Relaxed structures from a DFT study of these cases:
- solid Rh(C6H4F3)(PMe3)(C2H4) (C6H4F3 has SMILES FC(F)(F)[c-]1cccc1); molecular crystal, 8 formula units per primitive cell
- gaseous Rh(C6H4F3)(PMe3)(C2H4) (C6H4F3 has SMILES FC(F)(F)[c-]1cccc1); 8 formula units per primitive cell

They can include metastable forms, forms that only their symmetry keeps from distorting, and reference structures, such as a clean host or a free molecule. Many lattices were held, and may come from another functional.

The crystal (RhC11PH17F3), relaxed in rev-vdW-DF2 with the lattice free:
{"group": "Pbca", "cell": {"a": 10.594, "b": 14.259, "c": 16.814}, "sites": [["C", "8c", 0.0507, 0.6231, 0.4856], ["C", "8c", 0.0663, 0.6936, 0.9172], ["C", "8c", 0.0741, 0.6817, 0.1721], ["C", "8c", 0.0948, 0.5012, 0.3192], ["C", "8c", 0.1156, 0.7371, 0.7129], ["C", "8c", 0.1847, 0.6248, 0.1583], ["C", "8c", 0.1865, 0.5365, 0.1127], ["C", "8c", 0.2051, 0.1743, 0.1865], ["C", "8c", 0.2123, 0.211, 0.4675], ["C", "8c", 0.2275, 0.507, 0.3356], ["C", "8c", 0.2484, 0.2413, 0.7213], ["F", "8c", 0.0702, 0.0052, 0.6087], ["F", "8c", 0.2237, 0.5496, 0.0341], ["F", "8c", 0.231, 0.529, 0.6423], ["H", "8c", 0.0226, 0.1633, 0.3433], ["H", "8c", 0.0268, 0.0033, 0.868], ["H", "8c", 0.0286, 0.1968, 0.6091], ["H", "8c", 0.0481, 0.1159, 0.0335], ["H", "8c", 0.054, 0.6587, 0.5439], ["H", "8c", 0.0559, 0.6795, 0.7326], ["H", "8c", 0.0594, 0.6692, 0.9792], ["H", "8c", 0.0623, 0.0333, 0.7646], ["H", "8c", 0.0925, 0.5531, 0.4922], ["H", "8c", 0.1075, 0.1495, 0.1842], ["H", "8c", 0.1236, 0.6432, 0.8833], ["H", "8c", 0.1538, 0.2383, 0.9347], ["H", "8c", 0.1599, 0.1446, 0.4728], ["H", "8c", 0.1899, 0.1874, 0.7487], ["H", "8c", 0.2045, 0.5234, 0.7937], ["H", "8c", 0.2318, 0.2386, 0.5276], ["H", "8c", 0.2393, 0.0071, 0.3973], ["P", "8c", 0.1407, 0.691, 0.4127], ["Rh", "8c", 0.1629, 0.6358, 0.2897]]}

A free molecule (11 C, 3 F, 17 H, 1 P and 1 Rh atoms), relaxed in rev-vdW-DF2:
33
pbc="F F F"
H -1.874 -2.446 -1.326
H -2.355 -3.24 0.203
H -0.656 -3.323 -0.363
H -0.666 -0.99 3
H -1.615 -2.468 2.646
H 0.138 -2.399 2.261
H -3.53 -1.181 1.292
H -3.22 -0.081 -0.095
H -2.758 0.421 1.547
H -1.596 -0.224 -2.096
H -0.45 1.111 -2.589
H 1.477 -0.488 -2.489
H 0.348 -1.839 -1.997
H 1.944 0.015 2.397
H -0.09 1.818 2.371
H 3.368 0.325 0.119
H 0.085 3.259 0.088
F 3.214 3.545 -1.391
F 1.38 2.964 -2.442
F 3.09 1.573 -2.347
C 2.366 2.483 -1.621
C -1.55 -2.687 -0.303
C -0.797 -1.821 2.293
C -2.831 -0.441 0.869
C -0.568 0.155 -2.07
C 0.529 -0.762 -2.016
C 1.729 0.719 1.597
C 0.641 1.675 1.578
C 2.48 0.878 0.412
C 0.729 2.439 0.39
C 1.835 1.909 -0.364
P -1.154 -1.152 0.621
Rh 0.356 0.253 -0.174

A free molecule (11 C, 3 F, 17 H, 1 P and 1 Rh atoms), relaxed in rev-vdW-DF2:
33
pbc="F F F"
H -1.135 -3.182 0.226
H -1.944 -3.026 -1.361
H -2.627 -2.214 0.085
H -1.23 0.701 -2.447
H -2.092 -0.828 -2.809
H -2.673 0.249 -1.494
H 0.164 -2.278 -2.708
H 1.27 -2.329 -1.295
H 1.193 -0.863 -2.302
H -0.54 -0.701 3.328
H -1.338 -1.819 2.125
H 0.937 -2.378 1.169
H 1.713 -1.252 2.377
H 0.57 1.901 3.327
H -1.644 2.553 1.892
H 2.643 1.614 1.61
H -0.945 2.554 -0.723
F 1.215 1.74 -2.323
F 3.043 1.306 -1.161
F 2.398 3.378 -1.471
C 1.934 2.106 -1.205
C -1.697 -2.499 -0.426
C -1.781 -0.141 -2.005
C 0.6 -1.688 -1.885
C -0.476 -1.187 2.349
C 0.811 -1.497 1.807
C 0.513 1.995 2.244
C -0.658 2.337 1.491
C 1.616 1.848 1.344
C -0.297 2.319 0.118
C 1.124 2.041 0.027
P -0.705 -0.999 -0.792
Rh 0.039 0.243 0.889

A free molecule (11 C, 3 F, 17 H, 1 P and 1 Rh atoms), relaxed in rev-vdW-DF2:
33
pbc="F F F"
H -3.059 -0.777 1.223
H -2.876 0.451 2.51
H -1.967 -1.092 2.599
H 0.742 1.92 1.937
H -0.714 1.885 2.98
H 0.444 0.513 2.998
H -2.355 2.47 0.94
H -2.463 1.513 -0.576
H -1.025 2.515 -0.268
H -0.551 -3.352 -0.572
H -1.626 -2.555 0.669
H -2.418 -0.923 -1.095
H -1.333 -1.732 -2.318
H 1.935 -2.82 -1.824
H 2.751 -2.19 0.69
H 1.405 -0.519 -3.149
H 2.612 0.502 0.938
F 1.574 2.692 -0.459
F 0.96 2.203 -2.524
F 3.085 2.388 -2.019
C 1.878 1.91 -1.552
C -2.348 -0.314 1.922
C -0.036 1.272 2.365
C -1.783 1.877 0.207
C -1.069 -2.439 -0.262
C -1.511 -1.514 -1.26
C 2.003 -1.818 -1.405
C 2.433 -1.49 -0.077
C 1.728 -0.606 -2.114
C 2.343 -0.08 0.061
C 1.928 0.474 -1.215
P -0.951 0.448 1.006
Rh 0.266 -0.81 -0.358
